Relaxed structures from a DFT study of these cases:
- an O vacancy with added 2 H near the interface of SiO2 on the polar faces of 4H-SiC
- an O vacancy near the interface of SiO2 on the polar faces of 4H-SiC

They can include metastable forms and reference structures, such as a clean host or a free molecule. Learned potentials proposed many of the starting structures, and made any amorphous part.

A periodic cell (C91H10O62Si120, charge +2), relaxed in r2SCAN:
283
Lattice="11.0972 0 0 -0.4268 11.089 0 -0.8096 0.6209 25.9901" pbc="T T T"
C 4.065 4.627 0.492
C 4.935 1.631 0.636
C 3.18 7.619 0.619
C 10.858 0.102 0.748
C 7.97 1.032 0.72
C 0.978 5.296 0.716
C 6.166 6.852 0.685
C 8.287 9.012 0.692
C 1.894 2.375 0.75
C 10.023 3.042 0.771
C 7.043 3.88 0.763
C 9.188 6.056 0.82
C 0.193 8.278 0.797
C 5.314 9.806 0.775
C 2.325 10.551 0.75
Si 3.633 2.892 1.219
Si 2.763 5.846 1.152
Si 7.046 10.31 1.25
Si 6.604 2.165 1.325
Si 5.746 5.119 1.271
Si 7.86 7.309 1.34
Si 4.889 8.075 1.316
Si 1.906 8.809 1.328
Si 4.043 11.035 1.342
Si 1.467 0.653 1.361
Si 0.614 3.571 1.364
Si 8.747 4.304 1.378
Si -0.216 6.576 1.425
Si 9.993 9.489 1.359
Si 9.643 1.355 1.475
C 2.767 5.831 3.12
C 1.484 0.658 3.248
C 6.611 2.139 3.223
C 3.635 2.888 3.155
C 5.746 5.098 3.183
C 7.891 7.305 3.23
C 4.897 8.058 3.209
C 1.923 8.792 3.223
C 10.017 9.509 3.249
C 7.052 10.299 3.183
C 4.053 11.025 3.229
C 9.618 1.377 3.319
C 0.634 3.599 3.253
C 8.752 4.341 3.259
C -0.205 6.558 3.284
Si 6.19 0.418 3.84
Si 3.202 1.167 3.833
Si 5.328 3.375 3.822
Si 2.356 4.113 3.804
Si 7.455 5.579 3.838
Si 4.468 6.326 3.805
Si 1.514 7.059 3.835
Si 6.611 8.558 3.819
Si 3.626 9.295 3.843
Si 0.228 1.884 3.901
Si 8.315 2.619 3.874
Si 10.462 4.83 3.878
Si 9.599 7.791 3.87
Si 0.638 10.014 3.856
Si 8.745 10.74 3.879
C 6.197 0.408 5.747
C 3.21 1.158 5.745
C 5.338 3.366 5.736
C 2.364 4.109 5.731
C 7.467 5.577 5.744
C 4.482 6.324 5.725
C 1.515 7.057 5.744
C 6.619 8.548 5.732
C 3.635 9.29 5.747
C 0.227 1.883 5.787
C 8.322 2.618 5.769
C 10.465 4.833 5.771
C 9.61 7.791 5.762
C 0.651 10.015 5.758
C 8.752 10.745 5.772
Si 5.759 5.09 6.349
Si 7.896 7.306 6.346
Si 4.911 8.051 6.345
Si 1.512 0.652 6.376
Si 9.609 1.385 6.372
Si 6.611 2.129 6.365
Si 3.639 2.876 6.361
Si 0.661 3.61 6.371
Si 8.753 4.344 6.362
Si 2.788 5.828 6.36
Si -0.195 6.562 6.358
Si 1.935 8.784 6.365
Si 10.043 9.518 6.367
Si 7.043 10.265 6.369
Si 4.064 11.013 6.364
C 7.904 7.303 8.244
C 1.519 0.651 8.277
C 9.616 1.386 8.267
C 6.616 2.124 8.274
C 3.648 2.867 8.274
C 0.668 3.608 8.274
C 8.763 4.34 8.263
C 5.766 5.086 8.262
C 2.791 5.826 8.27
C -0.19 6.56 8.258
C 4.918 8.049 8.251
C 1.942 8.782 8.269
C 10.054 9.519 8.259
C 7.048 10.264 8.271
C 4.07 11.009 8.275
Si 9.195 6.074 8.844
Si 8.343 9.031 8.85
Si 7.908 0.903 8.888
Si 4.916 1.636 8.923
Si 1.95 2.377 8.898
Si 10.058 3.104 8.867
Si 7.049 3.846 8.862
Si 4.058 4.588 8.888
Si 1.089 5.331 8.892
Si 6.192 6.821 8.858
Si 3.222 7.551 8.893
Si 0.237 8.283 8.877
Si 5.338 9.77 8.892
Si 2.372 10.506 8.897
Si -0.619 11.247 8.876
C 8.358 9.032 10.74
C 7.92 0.905 10.802
C 1.961 2.379 10.811
C 10.072 3.095 10.785
C 7.058 3.842 10.776
C 4.054 4.585 10.81
C 1.092 5.325 10.812
C 9.196 6.064 10.751
C 6.196 6.822 10.768
C 3.23 7.552 10.81
C 0.242 8.271 10.779
C 5.346 9.769 10.804
C 2.379 10.506 10.8
C -0.61 11.247 10.772
C 4.922 1.636 10.88
Si 8.787 4.324 11.274
Si 5.763 5.085 11.323
Si 7.917 7.321 11.303
Si 1.526 0.65 11.395
Si 9.639 1.37 11.401
Si 6.643 2.124 11.447
Si 0.682 3.593 11.413
Si 2.797 5.838 11.441
Si -0.197 6.549 11.386
Si 4.926 8.058 11.445
Si 1.944 8.787 11.41
Si 10.07 9.517 11.362
Si 7.071 10.248 11.362
Si 3.641 2.879 11.501
Si 4.069 10.979 11.487
C 8.704 4.389 13.201
C 5.75 5.088 13.232
C 7.922 7.337 13.235
C 10.078 9.514 13.234
C 7.104 10.233 13.205
C 1.535 0.656 13.255
C 9.662 1.374 13.344
C 0.663 3.573 13.332
C -0.227 6.526 13.315
C 1.923 8.794 13.29
C 6.658 2.135 13.417
C 2.802 5.858 13.354
C 4.941 8.059 13.399
C 4.077 10.967 13.448
C 3.639 2.91 13.496
Si 7.429 5.644 13.455
Si 10.48 4.786 13.831
Si 8.401 2.61 13.865
Si 4.527 6.331 13.939
Si 1.48 7.091 13.914
Si 9.643 7.806 13.85
Si 6.668 8.566 13.933
Si 0.664 10.034 13.886
Si 8.787 10.71 13.864
Si 5.854 11.418 13.928
Si 3.206 1.13 14
Si 0.284 1.837 13.967
Si 5.394 3.398 13.999
Si 2.3 4.19 14.044
Si 3.584 9.216 14.059
C 9.109 4.04 14.853
H 6.208 11.17 15.313
H 1.292 7.173 15.355
O 9.522 7.92 15.469
O 0.665 10.216 15.526
O 8.773 10.515 15.493
O 2.937 1.025 15.62
O 0.422 1.667 15.622
O 5.649 3.726 15.592
O 1.881 4.537 15.615
H 8.512 4.603 15.579
O 4.791 6.179 15.554
O 7.008 8.584 15.553
O 3.34 8.945 15.667
H 5.266 1.252 16.003
Si 8.5 9.032 16.119
Si 1.5 0.549 16.244
Si 5.136 4.934 16.559
H 10.269 1.942 17.064
Si 2.332 5.151 17.078
O 2.487 6.76 17.084
Si 3.023 8.295 17.151
Si 5.931 1.033 17.27
O 7.25 1.976 17.334
O 3.783 4.473 17.3
O 5.905 10.55 17.519
O 8.784 9.038 17.674
O 1.594 0.443 17.838
O 6.125 5.322 17.756
O 9.835 1.658 17.875
O 4.428 8.342 17.921
O 1.934 9.113 18.018
O 4.782 1.511 18.281
O 1.388 4.669 18.286
Si 8.453 2.288 18.392
Si 5.529 9.337 18.549
O 8.573 3.906 18.571
O 8.798 6.599 18.712
Si 8.324 8.134 18.941
O 6.722 8.33 18.956
Si 1.423 10.344 18.956
O 2.745 2.685 19.355
Si 5.7 5.218 19.37
Si 4.316 2.4 19.535
Si 8.541 5.217 19.538
O 5.182 3.729 19.697
Si 1.672 3.829 19.667
H 4.694 6.217 19.714
O 0.014 10.085 19.68
O 8.049 1.521 19.762
O 5.008 10.077 19.862
O 2.499 10.626 20.149
O 0.284 3.177 20.165
O 7.072 5.402 20.197
O 8.967 8.717 20.282
O 9.616 5.033 20.72
O 4.569 1.444 20.803
Si 10.031 9.794 20.849
Si 3.986 10.916 20.772
O 2.281 4.761 20.862
Si 8.574 1.248 21.274
Si -0.699 3.75 21.334
O 9.223 11.121 21.301
O 9.346 2.604 21.736
O 0.995 6.799 21.781
O -0.315 9.111 22.108
O 7.271 0.933 22.191
Si 1.554 5.333 22.201
O 4.511 10.565 22.267
O 0.287 4.325 22.51
Si 0.134 7.727 22.789
Si 5.586 11.488 23.088
O 9.922 6.859 23.229
O 2.486 5.529 23.51
O 5.186 1.532 23.852
O 8.836 4.467 24.093
O 1.102 7.985 24.068
O 4.083 3.699 24.195
O 9.774 2.026 24.297
O 5.066 5.982 24.291
O 3.927 8.171 24.258
O 6.675 8.238 24.261
O 2.42 10.135 24.336
O 8.714 10.362 24.32
O 6.173 10.651 24.325
O 0.002 11.214 24.325
O 2.588 1.602 24.37
Si 9.581 5.891 24.471
Si 3.659 5.177 24.584
Si 4.05 2.209 24.74
Si 5.318 7.504 24.8
Si 2.442 8.576 24.759
Si 7.325 9.653 24.825
Si 1.499 11.319 24.896
Si 9.636 11.616 24.868
Si 8.807 3.118 25.027
O 7.456 2.134 25.313
O -0.095 5.675 25.275
O 8.534 6.758 25.364
H 1.005 3.007 25.645
H 6.268 4.491 25.658
H -0.634 8.85 25.692
H 4.472 10.438 25.672

A periodic cell (C91H10O62Si120, charge +2), relaxed in r2SCAN:
283
Lattice="11.0972 0 0 -0.4268 11.089 0 -0.8096 0.6209 25.9901" pbc="T T T"
C 4.074 4.631 0.481
C 4.951 1.629 0.621
C 3.184 7.623 0.613
C 7.976 1.039 0.721
C 1.898 2.377 0.747
C 0.986 5.299 0.718
C 6.171 6.859 0.686
C 8.287 9.026 0.685
C 2.334 10.556 0.747
C 10.868 0.101 0.766
C 10.024 3.049 0.783
C 7.047 3.887 0.767
C 9.196 6.065 0.806
C 0.196 8.283 0.796
C 5.323 9.811 0.765
Si 2.769 5.849 1.149
Si 3.641 2.893 1.204
Si 6.61 2.171 1.327
Si 5.75 5.126 1.271
Si 7.865 7.319 1.333
Si 4.892 8.081 1.312
Si 1.909 8.814 1.324
Si 7.049 10.319 1.251
Si 4.051 11.039 1.337
Si 1.475 0.655 1.365
Si 0.618 3.575 1.367
Si 8.75 4.315 1.378
Si -0.212 6.58 1.423
Si 9.994 9.491 1.365
Si 9.649 1.359 1.481
C 3.633 2.892 3.147
C 2.764 5.837 3.117
C 6.607 2.146 3.224
C 5.741 5.105 3.184
C 7.887 7.313 3.225
C 4.892 8.066 3.206
C 1.918 8.798 3.221
C 7.047 10.306 3.183
C 4.05 11.03 3.226
C 1.482 0.662 3.251
C 9.613 1.383 3.323
C 0.63 3.603 3.254
C 8.747 4.351 3.259
C -0.21 6.564 3.283
C 10.01 9.512 3.254
Si 6.184 0.425 3.841
Si 3.199 1.172 3.831
Si 5.322 3.381 3.821
Si 2.352 4.118 3.801
Si 7.449 5.588 3.838
Si 4.462 6.333 3.804
Si 1.508 7.065 3.833
Si 6.605 8.564 3.818
Si 3.619 9.301 3.841
Si 0.222 1.889 3.903
Si 8.31 2.627 3.875
Si 10.456 4.837 3.878
Si 9.592 7.795 3.872
Si 0.631 10.019 3.858
Si 8.739 10.746 3.882
C 6.183 0.415 5.748
C 3.196 1.164 5.744
C 5.324 3.373 5.736
C 2.35 4.115 5.729
C 7.453 5.587 5.746
C 4.467 6.332 5.724
C 1.5 7.063 5.743
C 6.605 8.555 5.733
C 3.619 9.296 5.747
C 0.211 1.889 5.789
C 8.308 2.626 5.771
C 10.451 4.84 5.771
C 9.594 7.798 5.766
C 0.633 10.02 5.761
C 8.737 10.751 5.776
Si 5.743 5.098 6.349
Si 4.895 8.059 6.346
Si 1.495 0.658 6.376
Si 9.592 1.393 6.376
Si 6.596 2.136 6.367
Si 3.623 2.882 6.36
Si 0.645 3.617 6.371
Si 8.737 4.353 6.363
Si 2.772 5.834 6.358
Si -0.212 6.569 6.36
Si 7.879 7.316 6.351
Si 1.918 8.79 6.365
Si 10.024 9.524 6.373
Si 7.026 10.272 6.373
Si 4.048 11.019 6.365
C 1.493 0.658 8.276
C 9.59 1.393 8.272
C 6.594 2.131 8.276
C 3.623 2.874 8.271
C 0.643 3.616 8.274
C 8.739 4.349 8.265
C 5.742 5.095 8.261
C 2.766 5.833 8.268
C -0.215 6.569 8.26
C 7.879 7.316 8.253
C 4.893 8.058 8.253
C 1.915 8.787 8.268
C 10.024 9.527 8.268
C 7.023 10.273 8.276
C 4.046 11.015 8.275
Si 9.168 6.084 8.848
Si 7.882 0.908 8.897
Si 4.891 1.643 8.921
Si 1.923 2.384 8.895
Si 10.031 3.112 8.869
Si 7.023 3.855 8.861
Si 4.032 4.595 8.886
Si 1.062 5.34 8.892
Si 6.166 6.829 8.862
Si 3.195 7.558 8.892
Si 0.208 8.292 8.881
Si 8.311 9.045 8.868
Si 5.315 9.778 8.898
Si 2.345 10.513 8.892
Si -0.646 11.255 8.881
C 7.885 0.912 10.817
C 1.926 2.386 10.805
C 10.036 3.103 10.789
C 7.025 3.852 10.773
C 4.021 4.593 10.806
C 1.056 5.334 10.811
C 9.159 6.076 10.755
C 6.162 6.83 10.772
C 3.195 7.558 10.809
C 0.201 8.282 10.785
C 8.311 9.053 10.773
C 5.313 9.777 10.815
C 2.342 10.511 10.79
C -0.646 11.255 10.779
C 4.889 1.642 10.872
Si 8.752 4.334 11.275
Si 5.729 5.092 11.321
Si 7.879 7.333 11.315
Si 1.493 0.655 11.387
Si 9.604 1.377 11.414
Si 6.607 2.136 11.445
Si 0.646 3.6 11.409
Si 2.761 5.844 11.438
Si -0.235 6.559 11.389
Si 4.89 8.064 11.449
Si 1.906 8.794 11.404
Si 10.03 9.529 11.38
Si 7.02 10.271 11.414
Si 3.607 2.884 11.49
Si 4.028 10.985 11.477
C 1.498 0.658 13.245
C 8.663 4.4 13.202
C 5.711 5.095 13.23
C 7.876 7.353 13.248
C 0.623 3.579 13.324
C -0.274 6.535 13.317
C 1.879 8.797 13.28
C 10.028 9.527 13.256
C 7.028 10.275 13.295
C 9.624 1.382 13.366
C 6.614 2.154 13.399
C 2.759 5.86 13.352
C 4.897 8.061 13.4
C 4.019 10.969 13.415
C 3.599 2.912 13.476
Si 7.387 5.655 13.46
Si 10.44 4.792 13.83
Si 8.356 2.622 13.868
Si 4.484 6.331 13.935
Si 1.436 7.096 13.905
Si 9.597 7.816 13.872
Si 0.626 10.038 13.884
Si 8.739 10.724 13.909
Si 6.173 0.388 13.981
Si 3.17 1.131 13.98
Si 0.26 1.841 13.958
Si 5.349 3.403 13.985
Si 2.264 4.186 14.032
Si 6.613 8.574 13.958
Si 3.537 9.218 14.049
C 9.068 4.051 14.856
H 1.238 7.182 15.342
H 6.219 0.383 15.449
O 4.752 6.148 15.543
O 9.472 7.928 15.493
O 0.659 10.213 15.524
O 8.723 10.512 15.537
O 2.97 1.006 15.607
O 0.469 1.666 15.603
O 5.579 3.668 15.588
O 1.858 4.492 15.61
H 8.479 4.62 15.585
O 6.954 8.563 15.572
O 3.292 8.925 15.653
Si 1.535 0.534 16.239
Si 8.435 9.024 16.151
Si 5.106 4.904 16.546
H 10.463 1.989 16.897
O 2.361 6.729 17.041
Si 2.281 5.12 17.071
Si 2.998 8.221 17.117
O 3.754 4.502 17.32
O 7.491 1.739 17.436
O 5.914 10.313 17.553
O 6.145 5.275 17.704
O 8.673 9.021 17.715
O 10.13 1.799 17.783
O 4.447 8.083 17.797
O 1.2 11.48 17.83
O 4.89 1.494 17.973
Si 6.358 0.771 18.105
O 2.008 9.079 18.059
Si 8.735 2.337 18.334
O 1.347 4.626 18.284
O 8.702 3.968 18.368
Si 5.462 9.08 18.544
O 8.873 6.604 18.761
O 6.676 8.145 19.049
Si 8.291 8.095 18.994
Si 1.394 10.29 18.958
O 2.779 2.648 19.18
Si 4.342 2.302 19.289
Si 5.767 5.096 19.322
H 6.648 0.631 19.513
Si 8.634 5.163 19.475
O 5.249 3.591 19.566
Si 1.714 3.761 19.63
O -0.055 10.009 19.597
O 8.52 1.744 19.808
H 4.771 6.071 19.752
O 4.724 9.763 19.788
O 7.155 5.239 20.129
O 0.377 3.072 20.216
O 2.363 10.586 20.236
O 8.889 8.744 20.326
O 4.561 1.312 20.541
O 9.69 4.918 20.661
Si 3.917 10.808 20.71
O 2.35 4.698 20.816
Si 10.035 9.762 20.846
Si 8.737 1.293 21.337
Si -0.597 3.702 21.368
O 9.305 11.103 21.374
O 1.064 6.775 21.736
O 9.502 2.587 21.94
O 7.324 0.98 22.099
O -0.264 9.058 22.06
Si 1.646 5.317 22.152
O 4.576 10.586 22.176
O 0.382 4.332 22.51
Si 0.188 7.683 22.753
Si 5.638 11.518 23.007
O 9.973 6.821 23.198
O 2.571 5.537 23.461
O 5.203 1.541 23.773
O 1.139 7.956 24.04
O 8.851 4.471 24.103
O 4.127 3.7 24.198
O 6.217 10.68 24.248
O 5.109 5.987 24.298
O 3.946 8.171 24.255
O 6.687 8.255 24.267
O 2.427 10.13 24.327
O 8.742 10.367 24.33
O 0.02 11.224 24.328
O 2.622 1.596 24.357
O 9.799 2.033 24.364
Si 9.608 5.891 24.464
Si 3.701 5.18 24.574
Si 4.089 2.2 24.715
Si 5.337 7.512 24.804
Si 2.457 8.57 24.752
Si 7.336 9.677 24.814
Si 1.519 11.322 24.891
Si 9.659 11.616 24.892
Si 8.812 3.13 25.044
O 7.447 2.155 25.313
O -0.074 5.675 25.277
O 8.566 6.775 25.351
H 1.001 3.006 25.642
H 6.272 4.497 25.662
H -0.637 8.855 25.691
H 4.485 10.444 25.66

A periodic cell (C91H10O62Si120, charge +1, net moment 1 μB), relaxed in r2SCAN:
283
Lattice="11.0972 0 0 -0.4268 11.089 0 -0.8096 0.6209 25.9901" pbc="T T T"
C 4.067 4.621 0.482
C 4.937 1.625 0.625
C 3.184 7.615 0.607
C 10.863 0.097 0.736
C 7.975 1.028 0.703
C 1.897 2.37 0.738
C 7.044 3.874 0.749
C 0.978 5.288 0.697
C 6.171 6.847 0.673
C 8.293 9.007 0.68
C 2.328 10.548 0.738
C 10.026 3.036 0.757
C 9.195 6.048 0.798
C 0.199 8.274 0.782
C 5.316 9.802 0.761
Si 2.767 5.845 1.146
Si 3.635 2.887 1.214
Si 7.046 10.307 1.24
Si 6.604 2.16 1.318
Si 5.747 5.115 1.265
Si 7.862 7.31 1.334
Si 4.891 8.072 1.309
Si 1.911 8.808 1.323
Si 4.045 11.031 1.337
Si 1.47 0.648 1.355
Si 0.615 3.564 1.359
Si 8.748 4.298 1.368
Si -0.212 6.578 1.419
Si 9.996 9.486 1.353
Si 9.646 1.35 1.467
C 3.639 2.882 3.143
C 2.77 5.827 3.103
C 1.489 0.652 3.237
C 6.615 2.132 3.208
C 0.639 3.593 3.239
C 8.756 4.337 3.24
C 5.748 5.093 3.169
C 7.896 7.3 3.214
C 4.9 8.054 3.194
C 1.927 8.789 3.212
C 10.023 9.504 3.236
C 7.057 10.294 3.165
C 4.056 11.019 3.219
C 9.623 1.371 3.305
C -0.199 6.554 3.268
Si 6.192 0.412 3.837
Si 3.206 1.163 3.836
Si 5.33 3.37 3.819
Si 2.361 4.11 3.801
Si 7.457 5.575 3.832
Si 4.47 6.324 3.802
Si 1.521 7.058 3.833
Si 6.612 8.556 3.815
Si 3.629 9.291 3.845
Si 0.232 1.879 3.898
Si 8.318 2.614 3.867
Si 10.465 4.826 3.871
Si 9.602 7.79 3.868
Si 0.642 10.011 3.859
Si 8.748 10.735 3.874
C 6.2 0.397 5.732
C 3.215 1.153 5.739
C 8.326 2.61 5.748
C 5.343 3.361 5.722
C 2.373 4.106 5.715
C 10.473 4.829 5.75
C 7.47 5.573 5.723
C 4.484 6.322 5.707
C 1.525 7.054 5.729
C 9.616 7.787 5.749
C 6.62 8.545 5.714
C 3.639 9.285 5.74
C 0.232 1.877 5.773
C 0.655 10.011 5.753
C 8.755 10.734 5.756
Si 5.761 5.089 6.344
Si 7.896 7.303 6.341
Si 1.516 0.648 6.387
Si 9.612 1.375 6.366
Si 6.616 2.117 6.36
Si 3.645 2.872 6.371
Si 0.672 3.608 6.364
Si 8.758 4.339 6.354
Si 2.795 5.823 6.366
Si -0.183 6.557 6.354
Si 4.917 8.045 6.353
Si 1.942 8.779 6.374
Si 10.046 9.512 6.377
Si 7.048 10.257 6.376
Si 4.069 11.006 6.373
C 9.616 1.371 8.238
C 6.617 2.108 8.243
C 0.683 3.608 8.243
C 8.767 4.336 8.231
C 5.763 5.091 8.229
C -0.173 6.561 8.229
C 7.9 7.306 8.214
C 4.925 8.043 8.248
C 1.521 0.65 8.277
C 3.652 2.866 8.272
C 2.798 5.822 8.265
C 1.949 8.779 8.265
C 10.056 9.515 8.257
C 7.053 10.257 8.266
C 4.074 11.003 8.271
Si 10.079 3.086 8.836
Si 7.031 3.836 8.829
Si 9.204 6.091 8.812
Si 7.914 0.898 8.896
Si 4.923 1.63 8.934
Si 1.951 2.38 8.916
Si 4.074 4.587 8.912
Si 1.094 5.326 8.9
Si 6.204 6.809 8.878
Si 3.23 7.545 8.908
Si 0.243 8.279 8.888
Si 8.345 9.017 8.873
Si 5.346 9.761 8.907
Si 2.377 10.503 8.911
Si -0.621 11.244 8.893
C 10.095 3.074 10.695
C 7.027 3.827 10.681
C 9.21 6.094 10.66
C 7.922 0.902 10.799
C 1.953 2.389 10.82
C 4.082 4.588 10.82
C 1.097 5.322 10.808
C 6.211 6.807 10.777
C 3.239 7.546 10.813
C 0.248 8.272 10.776
C 8.359 9.007 10.751
C 5.353 9.76 10.809
C 2.382 10.506 10.805
C -0.619 11.252 10.782
C 4.925 1.63 10.87
Si 8.773 4.335 11.098
Si 1.519 0.656 11.409
Si 9.63 1.405 11.435
Si 0.646 3.602 11.449
Si 5.813 5.074 11.397
Si -0.212 6.541 11.394
Si 7.931 7.275 11.377
Si 1.946 8.781 11.422
Si 10.065 9.517 11.379
Si 7.085 10.239 11.38
Si 6.651 2.144 11.453
Si 3.643 2.883 11.509
Si 2.808 5.825 11.456
Si 4.945 8.039 11.464
Si 4.078 10.979 11.499
C 8.791 4.313 12.822
C 10.081 9.528 13.243
C 7.123 10.207 13.218
C 1.532 0.657 13.264
C 5.864 5.057 13.281
C -0.234 6.512 13.295
C 7.958 7.237 13.272
C 1.934 8.78 13.296
C 9.632 1.427 13.397
C 6.675 2.155 13.394
C 0.608 3.603 13.391
C 2.83 5.841 13.358
C 4.969 8.032 13.409
C 3.627 2.903 13.474
C 4.096 10.962 13.453
Si 7.686 5.412 13.804
Si 9.647 7.795 13.849
Si 6.32 0.354 13.913
Si 8.41 2.854 13.881
Si 10.246 4.772 13.851
Si 4.598 6.279 13.944
Si 1.469 7.058 13.9
Si 6.724 8.501 13.935
Si 0.668 10.028 13.889
Si 8.791 10.745 13.884
Si 3.21 1.132 13.991
Si 0.264 1.854 13.98
Si 5.392 3.391 13.987
Si 2.276 4.184 14.046
Si 3.608 9.195 14.057
C 8.776 4.383 15.15
H 1.298 7.143 15.344
H 6.256 11.231 15.305
O 9.577 7.945 15.477
O 0.688 10.211 15.533
O 8.784 10.52 15.514
O 2.943 1.037 15.616
O 0.417 1.657 15.641
O 5.527 3.638 15.616
O 1.956 4.505 15.643
O 4.802 6.152 15.58
O 7.035 8.57 15.567
O 3.358 8.941 15.672
H 5.231 1.177 16.027
Si 8.528 9.025 16.113
Si 1.51 0.552 16.235
H 8.76 4.429 16.236
Si 5.142 4.893 16.565
H 10.234 1.856 17.027
Si 2.352 5.149 17.091
O 2.467 6.761 17.099
Si 3.034 8.282 17.142
Si 5.925 0.998 17.274
O 7.229 1.961 17.355
O 3.807 4.518 17.4
O 5.922 10.525 17.547
O 8.791 9.023 17.68
O 1.61 0.444 17.837
O 6.167 5.251 17.753
O 9.83 1.639 17.876
O 4.437 8.311 17.925
O 1.96 9.112 18.026
O 4.784 1.47 18.307
O 1.394 4.658 18.297
Si 8.446 2.26 18.389
O 8.581 3.869 18.624
Si 5.537 9.303 18.553
O 8.811 6.578 18.73
Si 8.333 8.115 18.935
Si 1.436 10.343 18.943
O 6.731 8.303 18.978
O 2.757 2.664 19.382
Si 5.711 5.181 19.352
Si 4.33 2.376 19.548
Si 8.538 5.2 19.553
O 5.205 3.696 19.73
Si 1.683 3.814 19.662
H 4.703 6.181 19.686
O 0.024 10.082 19.672
O 8.055 1.484 19.764
O 5.002 10.03 19.875
O 0.294 3.166 20.174
O 7.069 5.39 20.207
O 2.495 10.62 20.16
O 8.979 8.702 20.282
O 9.613 5.026 20.743
O 4.582 1.419 20.822
Si 10.041 9.785 20.832
Si 3.989 10.892 20.767
O 2.288 4.742 20.872
Si 8.584 1.229 21.268
Si -0.697 3.738 21.331
O 9.236 11.104 21.314
O 9.352 2.587 21.738
O 1.003 6.785 21.778
O -0.299 9.107 22.098
O 7.283 0.918 22.198
Si 1.554 5.316 22.196
O 4.515 10.542 22.271
O 0.285 4.314 22.518
Si 0.141 7.722 22.772
Si 5.588 11.475 23.075
O 9.925 6.86 23.218
O 2.481 5.518 23.515
O 5.191 1.517 23.851
O 8.835 4.463 24.084
O 1.105 7.978 24.059
O 4.095 3.693 24.188
O 3.931 8.167 24.249
O 9.779 2.02 24.291
O 5.068 5.977 24.282
O 6.683 8.227 24.253
O 2.423 10.131 24.327
O 8.719 10.355 24.311
O 6.174 10.642 24.322
O 0.007 11.209 24.315
O 2.59 1.599 24.36
Si 9.584 5.885 24.449
Si 3.662 5.169 24.574
Si 4.055 2.201 24.729
Si 2.445 8.57 24.747
Si 5.321 7.499 24.788
Si 7.329 9.648 24.814
Si 1.504 11.315 24.884
Si 9.64 11.609 24.856
Si 8.81 3.112 25.015
O 7.458 2.129 25.301
O -0.096 5.68 25.265
O 8.543 6.754 25.353
H 1.008 3.002 25.632
H 6.268 4.483 25.644
H -0.626 8.847 25.677
H 4.473 10.434 25.659
